Relaxed structures from a DFT study of gaseous GeMeF2; name: difluoro(methyl)germanium

They can include metastable forms and fragments. An ion may have rearranged or come apart. Learned potentials proposed many of the starting structures.

The neutral form of GeMeF2 (1 C, 2 F, 1 Ge and 3 H atoms, doublet), relaxed in ωB97X-D3(BJ):
7
pbc="F F F"
Ge -0.377 -0.42 1.012
C -0.024 -0.047 -0.882
H -0.958 0.195 -1.388
H 0.653 0.808 -0.9
H 0.445 -0.916 -1.343
F -0.908 1.077 1.733
F 1.169 -0.698 1.77

The cation of GeMeF2 (1 C, 2 F, 1 Ge and 3 H atoms, charge +1, singlet), relaxed in ωB97X-D3(BJ):
7
pbc="F F F"
Ge -0.028 -0.006 0.95
C 0.014 0.001 -0.951
H -0.962 0.331 -1.307
H 0.804 0.697 -1.248
H 0.259 -1.012 -1.279
F -1.187 0.735 1.898
F 1.101 -0.746 1.936

The anion of GeMeF2 (1 C, 2 F, 1 Ge and 3 H atoms, charge -1, singlet), relaxed in ωB97X-D3(BJ):
7
pbc="F F F"
Ge -0.431 -0.46 1.169
C -0.105 -0.14 -0.803
H -1.036 0.155 -1.302
H 0.634 0.659 -0.922
H 0.273 -1.052 -1.281
F -0.696 1.322 1.546
F 1.36 -0.484 1.594
